Relaxed point defects in ThTi2O6 (C2/m)

Each is one defect in a periodic cell, named by the atoms that it adds and removes. Nearby atoms may have rearranged, and its site needn't be the most stable one. Unless it was free, the lattice is the bulk crystal's, which may come from another functional.

One O vacancy (O47Th8Ti16, charge +2), loosely relaxed in r2SCAN+rVV10:
71
Lattice="-9.8229 0 0.0205 3.4052 -7.6284 -6.1477 -3.4052 -7.6284 6.1477" pbc="T T T"
O -0.158 -7.634 -5.54
O -2.772 -9.635 -4.277
O -2.78 -5.639 -4.283
O 2.201 -7.64 -4.11
Ti 0.381 -7.636 -3.752
Ti -4.549 -9.766 -3.698
O -0.123 -9.524 -3.692
O -0.126 -5.735 -3.699
Ti -4.554 -5.496 -3.699
O -1.369 -11.435 -2.596
O -1.38 -3.822 -2.619
Ti -1.819 -9.529 -2.492
O -6.163 -9.421 -2.526
O -1.326 -7.629 -2.502
O -6.157 -5.854 -2.525
Ti -1.819 -5.723 -2.494
Ti -6.766 -11.469 -2.357
Ti -6.771 -3.766 -2.361
Ti -6.871 -7.63 -2.226
O -3.62 -9.352 -1.999
O -3.617 -5.892 -1.996
O -8.529 -11.449 -1.857
O -8.539 -3.79 -1.862
O -8.605 -7.62 -1.799
O -1.234 -13.257 -0.699
O -6.004 -11.385 -0.659
O -1.256 -9.619 -0.697
O -1.241 -5.631 -0.705
O -6.016 -3.876 -0.661
O -1.221 -2.009 -0.705
O -6.049 -7.637 -0.543
Th -4.831 -13.342 -0.003
Th -4.788 -9.514 0.015
Th -0.258 -7.63 -0.022
Th -4.802 -5.748 0.006
Th -4.839 -1.918 -0.009
Th -9.829 -11.445 0.055
Th -9.81 -3.814 0.065
O -3.641 -11.44 0.639
O -3.655 -3.82 0.646
O -8.785 -9.458 0.71
O -3.573 -7.624 0.651
O -8.778 -5.806 0.71
O -8.785 -13.552 0.865
O -8.773 -1.694 0.869
O -6.211 -9.458 1.867
O -6.206 -5.799 1.87
O -1.249 -11.496 1.964
O -1.259 -7.637 2.03
O -1.251 -3.777 1.961
Ti -3.061 -11.451 2.406
O -8.445 -11.382 2.45
Ti -7.975 -9.441 2.396
Ti -7.973 -5.822 2.4
O -8.441 -3.878 2.441
Ti -3.059 -3.818 2.406
O -3.551 -9.529 2.463
Ti -3.058 -7.633 2.474
O -3.547 -5.726 2.474
O -8.437 -7.63 2.656
O -9.717 -9.551 3.729
Ti -5.261 -9.578 3.667
O -4.777 -7.631 3.698
O -9.714 -5.702 3.724
Ti -5.26 -5.677 3.668
Ti -10.192 -7.616 3.859
O -7.042 -9.621 4.181
O -7.043 -5.636 4.181
O -11.972 -7.619 4.337
O -9.413 -7.628 5.555
Th -3.688 -7.627 6.061

One Th vacancy (O48Th7Ti16, charge -4), loosely relaxed in r2SCAN+rVV10:
71
Lattice="-9.8229 0 0.0205 3.4052 -7.6284 -6.1477 -3.4052 -7.6284 6.1477" pbc="T T T"
O -0.383 -7.625 -5.438
O -2.733 -9.476 -4.197
O 2.163 -7.636 -4.172
O -2.732 -5.787 -4.195
Ti -4.569 -9.493 -3.777
Ti -4.571 -5.77 -3.776
Ti 0.433 -7.631 -3.715
O -0.09 -9.529 -3.624
O -0.086 -5.725 -3.619
O -4.911 -7.628 -3.431
O -1.358 -11.429 -2.537
O -6.267 -9.539 -2.476
Ti -6.726 -7.616 -2.488
O -6.269 -5.715 -2.489
O -1.36 -3.825 -2.537
Ti -6.736 -11.439 -2.423
Ti -1.822 -9.541 -2.384
O -1.338 -7.627 -2.4
Ti -1.822 -5.709 -2.383
Ti -6.735 -3.797 -2.421
O -8.536 -11.449 -1.901
O -3.59 -9.627 -1.867
O -8.516 -7.619 -1.856
O -3.591 -5.618 -1.869
O -8.534 -3.799 -1.9
O -1.306 -13.291 -0.676
O -6.075 -11.449 -0.661
O -6.067 -3.806 -0.663
O -1.313 -1.963 -0.675
O -1.145 -9.592 -0.636
O -6.09 -7.623 -0.63
O -1.148 -5.663 -0.632
Th -4.913 -13.363 0.007
Th -9.818 -11.587 0.022
Th -4.919 -9.506 0.003
Th -9.818 -7.63 0.018
Th -4.913 -5.746 0.012
Th -9.817 -3.664 0.021
Th -4.909 -1.89 0.012
O -8.667 -9.59 0.645
O -3.733 -7.629 0.648
O -8.676 -5.663 0.649
O -8.51 -13.294 0.692
O -3.756 -11.444 0.679
O -3.748 -3.807 0.678
O -8.515 -1.956 0.693
O -1.287 -11.455 1.916
O -6.227 -9.635 1.886
O -1.305 -7.635 1.871
O -6.23 -5.624 1.886
O -1.286 -3.804 1.917
Ti -3.086 -11.451 2.437
Ti -7.996 -9.545 2.396
O -8.481 -7.626 2.415
Ti -7.999 -5.715 2.399
Ti -3.086 -3.813 2.439
O -8.463 -11.428 2.548
O -3.548 -9.538 2.508
Ti -3.095 -7.635 2.504
O -3.553 -5.715 2.497
O -8.464 -3.823 2.552
O -4.909 -7.626 3.451
O -9.735 -9.528 3.631
O -9.732 -5.725 3.637
Ti -10.255 -7.619 3.733
Ti -5.251 -9.486 3.792
Ti -5.25 -5.763 3.792
O -7.09 -9.47 4.212
O -11.983 -7.613 4.189
O -7.089 -5.778 4.212
O -9.435 -7.63 5.454

One Th vacancy (O48Th7Ti16, charge -3, atomic moments summing to 0.9 μB), loosely relaxed in r2SCAN+rVV10:
71
Lattice="-9.8229 0 0.0205 3.4052 -7.6284 -6.1477 -3.4052 -7.6284 6.1477" pbc="T T T"
O -0.385 -7.616 -5.44
O -2.743 -9.471 -4.198
O 2.159 -7.634 -4.18
O -2.735 -5.773 -4.196
Ti -4.565 -5.761 -3.763
Ti -4.566 -9.497 -3.749
Ti 0.43 -7.63 -3.724
O -0.099 -9.532 -3.635
O -0.095 -5.722 -3.61
O -4.919 -7.628 -3.476
O -1.374 -11.437 -2.555
O -6.264 -9.532 -2.475
Ti -6.749 -7.615 -2.486
O -6.265 -5.717 -2.497
O -1.356 -3.822 -2.506
Ti -6.739 -11.436 -2.415
Ti -1.817 -9.542 -2.389
O -1.337 -7.631 -2.405
Ti -1.82 -5.717 -2.385
Ti -6.735 -3.799 -2.417
O -8.541 -11.452 -1.905
O -3.591 -9.616 -1.874
O -8.524 -7.616 -1.854
O -3.597 -5.639 -1.881
O -8.53 -3.806 -1.899
O -1.292 -13.27 -0.687
O -6.091 -11.441 -0.65
O -6.057 -3.808 -0.665
O -1.311 -1.942 -0.666
O -1.136 -9.6 -0.643
O -6.091 -7.618 -0.642
O -1.164 -5.681 -0.627
Th -4.924 -13.36 0.002
Th -9.789 -11.569 0.044
Th -4.924 -9.498 0.006
Th -9.818 -7.631 0.019
Th -4.905 -5.755 0.008
Th -0.025 -3.679 -0.025
Th -4.896 -1.894 0.015
O -8.652 -9.573 0.643
O -8.509 -13.313 0.683
O -3.765 -11.444 0.682
O -3.731 -7.635 0.659
O -8.684 -5.654 0.659
O -3.73 -3.815 0.667
O -8.528 -1.977 0.702
O -1.291 -11.448 1.916
O -6.222 -9.614 1.898
O -1.297 -7.638 1.869
O -6.229 -5.637 1.89
O -1.281 -3.802 1.921
Ti -3.086 -11.453 2.434
Ti -8 -9.536 2.4
O -8.483 -7.622 2.422
Ti -8.003 -5.712 2.406
Ti -3.083 -3.817 2.431
O -8.466 -11.432 2.52
O -3.554 -9.536 2.515
Ti -3.071 -7.638 2.502
O -3.557 -5.722 2.491
O -8.45 -3.817 2.567
O -4.902 -7.625 3.495
O -9.726 -9.531 3.626
O -9.723 -5.721 3.649
Ti -10.25 -7.622 3.742
Ti -5.254 -9.493 3.78
Ti -5.256 -5.757 3.763
O -7.086 -9.481 4.212
O -11.979 -7.617 4.195
O -7.079 -5.78 4.215
O -9.435 -7.637 5.457

One Ti vacancy (O48Th8Ti15, charge -4), loosely relaxed in r2SCAN+rVV10:
71
Lattice="-9.8229 0 0.0205 3.4052 -7.6284 -6.1477 -3.4052 -7.6284 6.1477" pbc="T T T"
O 0.092 -7.627 -5.993
O -2.818 -9.438 -4.297
O -2.819 -5.822 -4.296
O -7.487 -7.634 -4.064
O -0.224 -9.619 -3.755
O -0.224 -5.635 -3.753
Ti -4.586 -9.467 -3.695
Ti -4.589 -5.809 -3.693
O -4.837 -7.63 -3.33
O -1.434 -11.473 -2.691
O -1.432 -3.78 -2.69
Ti -1.805 -9.496 -2.53
Ti -1.809 -5.741 -2.529
Ti -6.73 -11.454 -2.356
O -6.259 -9.565 -2.364
Ti -6.889 -7.625 -2.365
O -6.259 -5.692 -2.37
Ti -6.731 -3.796 -2.354
O -1.586 -7.623 -2.289
O -3.594 -9.718 -1.95
O -3.598 -5.528 -1.952
O -8.543 -11.468 -1.86
O -8.543 -3.786 -1.858
O -8.472 -7.623 -1.57
O -1.145 -9.692 -0.762
O -1.15 -5.561 -0.756
O -1.273 -13.19 -0.722
O -1.273 -2.066 -0.721
O -6 -11.537 -0.628
O -5.915 -7.627 -0.596
O -6.001 -3.722 -0.626
Th -4.866 -9.534 -0.052
Th -0.265 -7.628 -0.125
Th -4.865 -5.722 -0.049
Th -4.6 -13.426 0.127
Th -9.739 -11.47 0.129
Th -9.736 -3.782 0.131
Th -4.599 -1.831 0.127
O -3.611 -11.373 0.628
O -3.567 -7.627 0.622
O -3.61 -3.883 0.628
O -8.778 -9.442 0.725
O -8.779 -5.812 0.727
O -8.849 -13.515 0.782
O -8.844 -1.738 0.781
O -6.241 -9.483 1.853
O -6.241 -5.784 1.854
O -1.265 -11.483 1.957
O -1.257 -7.633 2
O -1.265 -3.776 1.957
Ti -3.084 -11.476 2.427
O -8.489 -11.444 2.427
Ti -8.041 -9.51 2.436
Ti -8.041 -5.768 2.44
O -8.49 -3.808 2.428
Ti -3.084 -3.78 2.427
O -3.566 -9.497 2.484
Ti -3.047 -7.63 2.463
O -3.566 -5.758 2.483
O -8.381 -7.629 2.696
Ti -5.287 -9.585 3.626
O -9.751 -9.523 3.613
O -9.752 -5.735 3.612
Ti -5.287 -5.658 3.624
O -4.836 -7.628 3.695
Ti -10.19 -7.626 3.881
O -7.067 -9.696 4.172
O -7.068 -5.551 4.171
O -11.991 -7.625 4.346
O -9.341 -7.629 5.544
Th -3.93 -7.629 6.132

One Ti vacancy (O48Th8Ti15, charge -3, atomic moments summing to 0.8 μB), loosely relaxed in r2SCAN+rVV10:
71
Lattice="-9.8229 0 0.0205 3.4052 -7.6284 -6.1477 -3.4052 -7.6284 6.1477" pbc="T T T"
O 0.199 -7.629 -5.938
O -2.836 -9.408 -4.303
O -2.835 -5.852 -4.303
O -7.529 -7.628 -4.038
O -0.226 -9.613 -3.742
Ti -4.604 -9.487 -3.706
Ti -4.605 -5.782 -3.709
O -0.226 -5.64 -3.742
O -4.998 -7.629 -3.389
O -1.448 -11.463 -2.695
O -1.445 -3.79 -2.693
Ti -1.817 -9.487 -2.536
Ti -1.819 -5.749 -2.534
Ti -6.731 -11.464 -2.337
O -6.267 -9.564 -2.329
O -1.585 -7.625 -2.286
O -6.266 -5.692 -2.332
Ti -6.731 -3.788 -2.334
Ti -6.827 -7.624 -2.236
O -3.615 -9.672 -1.961
O -3.617 -5.575 -1.962
O -8.543 -11.479 -1.845
O -8.542 -3.775 -1.844
O -8.493 -7.623 -1.674
O -1.165 -9.681 -0.756
O -1.171 -5.572 -0.751
O -1.261 -13.196 -0.744
O -1.258 -2.058 -0.743
O -5.969 -11.55 -0.619
O -5.969 -3.707 -0.617
O -5.952 -7.629 -0.537
Th -0.277 -7.622 -0.13
Th -4.839 -9.559 -0.029
Th -4.839 -5.698 -0.028
Th -4.565 -13.429 0.138
Th -9.766 -11.47 0.132
Th -9.764 -3.795 0.133
Th -4.563 -1.828 0.138
O -3.585 -11.385 0.634
O -3.561 -7.629 0.61
O -3.585 -3.871 0.634
O -8.786 -9.434 0.713
O -8.784 -5.821 0.715
O -8.869 -13.514 0.771
O -8.871 -1.742 0.772
O -6.246 -9.485 1.847
O -6.245 -5.779 1.847
O -1.261 -11.497 1.98
O -1.252 -7.631 1.991
O -1.261 -3.764 1.979
O -8.486 -11.455 2.423
Ti -3.078 -11.482 2.446
Ti -8.044 -9.505 2.426
Ti -3.047 -7.629 2.445
Ti -8.043 -5.768 2.428
O -8.487 -3.799 2.424
Ti -3.078 -3.775 2.446
O -3.563 -9.501 2.475
O -3.564 -5.753 2.476
O -8.385 -7.63 2.683
Ti -5.289 -9.594 3.613
O -9.752 -9.524 3.602
O -9.751 -5.735 3.603
Ti -5.289 -5.649 3.611
O -4.812 -7.63 3.694
Ti -10.168 -7.626 3.863
O -7.067 -9.68 4.167
O -7.068 -5.569 4.167
O -11.976 -7.627 4.338
O -9.279 -7.63 5.517
Th -3.901 -7.622 6.056

One interstitial O atom (O49Th8Ti16, charge -2), loosely relaxed in r2SCAN+rVV10:
73
Lattice="-9.8229 0 0.0205 3.4052 -7.6284 -6.1477 -3.4052 -7.6284 6.1477" pbc="T T T"
Th -6.236 -7.603 -6.031
O -0.332 -7.564 -5.445
O -2.782 -9.522 -4.21
O 2.094 -7.626 -4.245
O -2.8 -5.741 -4.209
Ti -4.548 -9.593 -3.693
O -5.071 -7.59 -3.707
Ti 0.291 -7.583 -3.684
Ti -4.582 -5.683 -3.696
O -0.195 -9.487 -3.583
O -0.149 -5.69 -3.572
O -6.331 -9.543 -2.605
Ti -6.788 -7.661 -2.466
O -1.412 -7.587 -2.527
O -6.32 -5.732 -2.451
O -1.409 -3.78 -2.481
Ti -6.806 -3.743 -2.463
Ti -6.731 -11.427 -2.364
Ti -1.848 -9.502 -2.394
Ti -1.872 -5.697 -2.415
O -1.444 -11.4 -2.285
O -8.539 -11.185 -1.974
O -3.655 -9.385 -1.893
O -8.563 -7.588 -1.899
O -3.672 -5.645 -1.888
O -8.578 -3.761 -1.932
O -0.871 -1.671 -0.987
O -6.043 -3.659 -0.79
O -1.094 -13.456 -0.681
O -6.165 -7.75 -0.684
O -1.199 -5.747 -0.67
O -6.092 -11.389 -0.592
O -1.214 -9.418 -0.612
Th -5.006 -13.394 -0.053
Th -0.072 -11.41 -0.133
Th -5.219 -5.727 -0.103
Th -0.28 -3.722 -0.051
Th -4.798 -9.529 0.067
Th -9.754 -7.563 0.093
Th -4.618 -2.003 0.136
O -3.734 -11.533 0.628
O -8.683 -9.562 0.649
O -2.366 -2.893 0.617
O -8.585 -13.235 0.651
O -3.818 -7.455 0.665
O -8.635 -5.586 0.712
O -8.726 -2.014 0.765
O -4.388 -4.069 1.119
O -1.299 -11.504 1.845
O -6.233 -9.551 1.839
O -1.291 -7.521 1.898
O -6.232 -5.783 1.963
O -10.886 -4.335 2.087
Ti -2.881 -3.746 2.241
O -3.572 -9.537 2.324
Ti -3.079 -11.44 2.402
Ti -8.017 -9.552 2.4
O -8.487 -7.612 2.43
Ti -3.086 -7.463 2.393
Ti -7.989 -5.707 2.473
O -8.441 -11.432 2.552
O -3.381 -5.667 2.74
O -8.31 -3.814 2.762
O -9.8 -9.521 3.41
O -4.853 -7.57 3.393
Ti -5.237 -9.433 3.595
Ti -5.22 -5.68 3.735
Ti -10.16 -7.656 3.761
O -9.6 -5.771 3.876
O -7.02 -9.467 4.181
O -11.936 -7.658 4.25
O -6.992 -5.777 4.296
O -9.449 -7.818 5.481

One interstitial O atom (O49Th8Ti16, charge -1, atomic moments summing to 0.9 μB), loosely relaxed in r2SCAN+rVV10:
73
Lattice="-9.8229 0 0.0205 3.4052 -7.6284 -6.1477 -3.4052 -7.6284 6.1477" pbc="T T T"
Th -6.248 -7.606 -6.052
O -0.342 -7.58 -5.467
O 2.101 -7.653 -4.258
O -2.781 -9.538 -4.21
O -2.797 -5.712 -4.22
Ti -4.555 -9.584 -3.697
O -5.07 -7.594 -3.722
Ti 0.298 -7.587 -3.712
Ti -4.579 -5.686 -3.71
O -0.153 -9.502 -3.618
O -0.149 -5.69 -3.602
O -6.312 -9.534 -2.591
O -1.414 -7.598 -2.576
Ti -6.793 -7.659 -2.474
O -6.312 -5.737 -2.452
O -1.389 -3.779 -2.468
Ti -6.796 -3.74 -2.463
Ti -1.837 -9.493 -2.401
Ti -1.866 -5.707 -2.43
Ti -6.707 -11.409 -2.347
O -1.377 -11.402 -2.334
O -8.519 -11.219 -1.918
O -3.636 -9.402 -1.894
O -8.566 -7.58 -1.917
O -3.661 -5.676 -1.899
O -8.572 -3.762 -1.924
O -6.07 -3.693 -0.762
O -1.026 -1.714 -0.829
O -1.114 -13.436 -0.661
O -6.174 -7.752 -0.68
O -1.168 -5.772 -0.692
O -6.07 -11.375 -0.586
O -1.193 -9.413 -0.628
Th -0.08 -11.414 -0.1
Th -5.208 -5.753 -0.134
Th -0.224 -3.768 -0.089
Th -4.98 -13.37 -0.05
Th -4.786 -9.521 0.075
Th -9.719 -7.571 0.096
Th -4.752 -1.951 0.092
O -2.622 -3.126 0.412
O -3.711 -11.507 0.63
O -8.594 -13.241 0.652
O -8.671 -9.566 0.661
O -3.82 -7.456 0.682
O -8.633 -5.577 0.712
O -8.717 -2.02 0.749
O -4.318 -4.049 1.092
O -1.296 -11.48 1.871
O -6.214 -9.562 1.871
O -1.284 -7.512 1.899
O -6.191 -5.737 1.95
O -10.926 -4.148 2.063
Ti -3.084 -11.433 2.409
Ti -8.002 -9.547 2.412
O -3.569 -9.524 2.363
O -8.475 -7.601 2.428
Ti -3.077 -7.489 2.403
Ti -2.923 -3.766 2.364
Ti -7.96 -5.694 2.47
O -8.445 -11.43 2.559
O -8.315 -3.811 2.75
O -3.364 -5.667 2.76
O -9.765 -9.51 3.473
O -4.824 -7.582 3.457
Ti -5.251 -9.439 3.639
Ti -10.159 -7.634 3.746
Ti -5.21 -5.684 3.748
O -9.613 -5.744 3.833
O -7.04 -9.431 4.187
O -11.939 -7.699 4.242
O -6.989 -5.769 4.28
O -9.486 -7.75 5.494

One interstitial Th atom (O48Th9Ti16, charge +4), loosely relaxed in r2SCAN+rVV10:
73
Lattice="-9.8229 0 0.0205 3.4052 -7.6284 -6.1477 -3.4052 -7.6284 6.1477" pbc="T T T"
O -0.655 -7.84 -5.335
O 2.02 -7.864 -4.398
O -2.768 -5.854 -4.093
O -2.684 -9.552 -4.023
O -0.179 -5.706 -3.752
O -5.044 -7.631 -3.679
Ti -4.532 -5.66 -3.614
Ti -4.494 -9.539 -3.535
Ti 0.222 -7.494 -3.535
O -0.017 -9.532 -3.356
O -1.443 -3.786 -2.695
O -6.307 -5.74 -2.589
Ti -6.852 -3.891 -2.552
Ti -6.737 -11.434 -2.464
O -6.241 -9.534 -2.468
Ti -6.736 -7.624 -2.463
O -1.321 -11.494 -2.317
Ti -1.748 -9.528 -2.308
O -1.325 -7.58 -2.318
Ti -1.856 -5.597 -2.315
O -8.654 -3.803 -2.079
O -8.512 -11.631 -1.954
O -8.515 -7.423 -1.952
O -3.608 -9.522 -1.836
O -3.626 -5.548 -1.79
O -0.724 -1.906 -0.832
O -0.972 -13.529 -0.662
O -6.136 -11.478 -0.721
O -6.143 -7.595 -0.718
O -0.966 -5.544 -0.667
O -6.521 -3.966 -0.638
O -1.176 -9.538 -0.549
Th -5.81 -1.905 -0.069
Th 0.007 -11.458 -0.032
Th -4.992 -9.534 -0.03
Th 0.008 -7.617 -0.032
Th -9.305 -15.181 0.062
Th -5.015 -13.393 0.072
Th -5.015 -5.681 0.067
Th -9.306 -3.884 0.063
O -3.806 -11.483 0.549
O -3.808 -7.586 0.55
Th -2.505 -1.912 0.499
O -8.159 -1.904 0.633
O -8.468 -13.205 0.737
O -8.654 -9.536 0.746
O -8.472 -5.864 0.74
O -4.064 -3.604 0.822
O -1.382 -3.588 1.742
O -1.302 -11.505 1.825
O -1.301 -7.584 1.825
O -6.269 -9.535 1.939
O -6.172 -5.6 2.053
Ti -3.129 -11.428 2.28
O -3.587 -9.536 2.28
Ti -3.129 -7.654 2.28
O -3.583 -5.74 2.397
Ti -8.046 -9.538 2.482
Ti -7.935 -5.788 2.536
O -8.445 -3.808 2.47
O -8.462 -11.411 2.634
O -8.463 -7.66 2.637
Ti -3.188 -3.957 2.611
Ti -5.231 -9.534 3.525
O -4.847 -7.658 3.457
Ti -10.258 -7.538 3.595
O -9.715 -5.699 3.552
O -9.772 -9.537 3.727
Ti -5.26 -5.84 3.835
O -12.06 -7.615 4.069
O -7.032 -5.886 4.358
O -6.885 -9.538 4.46
O -9.923 -7.474 5.508

One interstitial Th atom (O48Th9Ti16, charge +5, atomic moments summing to 0.9 μB), loosely relaxed in r2SCAN+rVV10:
73
Lattice="-9.8229 0 0.0205 3.4052 -7.6284 -6.1477 -3.4052 -7.6284 6.1477" pbc="T T T"
O -0.656 -7.864 -5.32
O 2.015 -7.864 -4.408
O -2.767 -5.831 -4.091
O -2.678 -9.551 -4.015
O -0.177 -5.699 -3.767
O -5.043 -7.625 -3.68
Ti 0.229 -7.462 -3.556
Ti -4.539 -5.656 -3.605
Ti -4.5 -9.533 -3.543
O -0.007 -9.53 -3.372
O -1.447 -3.797 -2.694
O -6.313 -5.741 -2.578
Ti -6.73 -11.434 -2.465
O -6.239 -9.534 -2.485
Ti -6.731 -7.629 -2.461
Ti -6.854 -3.889 -2.546
O -1.318 -11.485 -2.323
Ti -1.78 -9.534 -2.288
O -1.323 -7.583 -2.33
Ti -1.865 -5.621 -2.314
O 1.157 -3.819 -2.112
O -8.517 -11.597 -1.966
O -8.521 -7.465 -1.963
O -3.617 -9.524 -1.832
O -3.63 -5.56 -1.784
O -0.714 -1.921 -0.853
O -0.958 -13.52 -0.672
O -6.142 -11.471 -0.721
O -6.154 -7.602 -0.713
O -0.952 -5.543 -0.68
O -6.551 -3.965 -0.623
O -1.182 -9.53 -0.543
Th -5.794 -1.906 -0.069
Th 0.016 -11.455 -0.037
Th -5.001 -9.534 -0.016
Th 0.014 -7.613 -0.036
Th -9.293 -15.173 0.055
Th -5.033 -13.38 0.062
Th -5.037 -5.691 0.066
Th -9.276 -3.894 0.059
O -3.807 -11.485 0.539
O -3.813 -7.583 0.547
Th -2.467 -1.913 0.474
O -8.148 -1.901 0.637
O -8.463 -13.196 0.74
O -8.466 -5.88 0.746
O -8.662 -9.528 0.76
O -4.051 -3.584 0.83
O -1.386 -3.589 1.737
O -1.296 -11.493 1.824
O -1.294 -7.594 1.825
O -6.271 -9.568 1.955
O -6.172 -5.584 2.058
Ti -3.122 -11.419 2.265
O -3.597 -9.538 2.276
Ti -3.122 -7.662 2.269
O -3.583 -5.747 2.389
Ti -8.052 -9.535 2.496
Ti -7.936 -5.786 2.547
O -8.448 -3.809 2.464
Ti -3.181 -3.986 2.595
O -8.464 -11.411 2.655
O -8.453 -7.661 2.663
O -4.852 -7.655 3.447
Ti -5.227 -9.517 3.537
Ti -10.257 -7.544 3.601
O -9.715 -5.699 3.565
O -9.778 -9.538 3.739
Ti -5.261 -5.837 3.838
O -2.242 -7.602 4.041
O -7.03 -5.888 4.363
O -6.881 -9.528 4.478
O -9.94 -7.474 5.523

One interstitial Ti atom (O48Th8Ti17, charge +4), loosely relaxed in r2SCAN+rVV10:
73
Lattice="-9.8229 0 0.0205 3.4052 -7.6284 -6.1477 -3.4052 -7.6284 6.1477" pbc="T T T"
O -0.35 -8.062 -5.385
O 2.009 -8.092 -4.335
O -2.757 -5.784 -4.184
O -2.701 -9.542 -4.117
O -5.081 -7.657 -3.754
Ti -4.558 -5.697 -3.768
O -0.166 -5.734 -3.755
Ti -4.506 -9.538 -3.686
Ti 0.238 -7.548 -3.483
O 0.01 -9.534 -3.296
O -6.392 -5.766 -2.829
Ti -6.802 -3.915 -2.547
O -1.417 -3.781 -2.484
O -1.351 -11.48 -2.367
Ti -6.691 -11.437 -2.441
O -6.21 -9.535 -2.392
Ti -6.689 -7.618 -2.441
O -1.352 -7.592 -2.369
Ti -1.828 -9.531 -2.311
Ti -1.902 -5.628 -2.34
O -8.577 -3.899 -1.966
O -8.493 -11.63 -1.935
O -3.633 -9.527 -1.882
O -8.493 -7.432 -1.934
O -3.687 -5.642 -1.906
O -6.018 -11.595 -0.755
O -6.149 -4.01 -0.763
O -6.023 -7.482 -0.75
O -1.172 -13.43 -0.597
O -1.187 -9.536 -0.579
O -1.171 -5.641 -0.598
O -1.225 -1.909 -0.501
Th -5.533 -1.907 -0.17
Th -5.034 -9.538 -0.052
Th -9.609 -15.224 0.04
Th -9.823 -11.442 0.026
Th -9.822 -7.628 0.025
Th -9.606 -3.848 0.044
Th -4.77 -13.403 0.122
Th -4.773 -5.666 0.12
O -8.318 -1.905 0.543
O -8.543 -13.311 0.611
O -8.598 -9.534 0.648
O -8.542 -5.761 0.612
O -3.806 -11.389 0.67
O -3.808 -7.681 0.671
O -3.76 -3.376 0.771
Ti -2.419 -1.91 0.94
O -1.397 -3.359 1.807
O -1.34 -11.367 1.856
O -1.34 -7.711 1.856
O -6.225 -9.536 1.978
O -6.162 -5.668 1.963
Ti -3.117 -11.373 2.406
Ti -8.054 -9.539 2.444
Ti -3.117 -7.706 2.408
Ti -7.963 -5.752 2.381
O -3.573 -5.709 2.394
O -8.485 -3.782 2.393
O -8.487 -11.44 2.455
O -8.487 -7.63 2.458
O -3.57 -9.536 2.56
Ti -3.171 -3.899 2.665
O -9.8 -5.672 3.311
Ti -10.207 -7.511 3.596
O -9.754 -9.536 3.666
Ti -5.395 -9.533 3.69
O -4.82 -7.662 3.669
Ti -5.307 -5.809 3.807
O -11.981 -7.534 4.181
O -7.092 -5.791 4.241
O -7.114 -9.534 4.319
O -9.552 -7.429 5.382

One interstitial Ti atom (O48Th8Ti17, charge +3, atomic moments summing to 0.9 μB), loosely relaxed in r2SCAN+rVV10:
73
Lattice="-9.8229 0 0.0205 3.4052 -7.6284 -6.1477 -3.4052 -7.6284 6.1477" pbc="T T T"
O -0.401 -8.009 -5.443
O 2.095 -8.008 -4.325
O -2.761 -5.757 -4.197
O -2.704 -9.539 -4.126
Ti -4.559 -5.696 -3.766
O -0.188 -5.717 -3.753
Ti -4.51 -9.536 -3.696
O -5.051 -7.649 -3.744
Ti 0.281 -7.59 -3.532
O 0.013 -9.547 -3.303
O -6.382 -5.755 -2.809
Ti -6.705 -11.437 -2.458
Ti -6.803 -3.898 -2.534
O -1.355 -11.486 -2.383
O -6.209 -9.529 -2.394
Ti -6.693 -7.602 -2.44
O -1.356 -7.598 -2.366
Ti -1.888 -5.656 -2.355
O -1.401 -3.788 -2.44
Ti -1.836 -9.519 -2.314
O -8.503 -11.632 -1.925
O -3.633 -9.536 -1.88
O -8.486 -7.456 -1.917
O -3.679 -5.66 -1.914
O -8.567 -3.881 -1.945
O -6.026 -11.592 -0.76
O -6.119 -4.005 -0.766
O -6.018 -7.48 -0.739
O -1.183 -13.423 -0.608
O -1.181 -9.545 -0.586
O -1.199 -5.661 -0.591
O -1.222 -1.869 -0.499
Th -5.502 -1.906 -0.181
Th -5.059 -9.542 -0.06
Th -9.612 -15.213 0.035
Th -0.003 -11.447 0.005
Th 0.004 -7.625 -0.007
Th -9.677 -3.845 0.037
Th -4.766 -13.403 0.118
Th -4.754 -5.665 0.113
O -8.552 -13.304 0.615
O -8.586 -9.537 0.636
O -8.569 -5.744 0.605
O -8.359 -1.91 0.553
O -3.811 -11.372 0.676
O -3.808 -7.702 0.674
O -3.763 -3.417 0.786
Ti -2.435 -1.832 1.036
O -1.383 -3.401 1.833
O -1.341 -11.399 1.86
O -1.337 -7.727 1.85
O -6.168 -5.675 1.945
O -6.211 -9.553 1.987
Ti -3.119 -11.409 2.415
Ti -8.035 -9.54 2.432
Ti -3.115 -7.734 2.409
O -8.484 -7.629 2.446
Ti -7.972 -5.741 2.363
O -3.575 -5.729 2.392
O -8.487 -3.781 2.397
O -8.487 -11.433 2.453
O -3.561 -9.549 2.598
Ti -3.165 -3.931 2.645
O -9.805 -5.677 3.31
Ti -10.206 -7.516 3.595
O -9.753 -9.534 3.666
Ti -5.373 -9.535 3.73
O -4.825 -7.657 3.658
Ti -5.318 -5.802 3.797
O -11.98 -7.529 4.176
O -7.099 -5.78 4.233
O -7.114 -9.534 4.31
O -9.565 -7.429 5.382
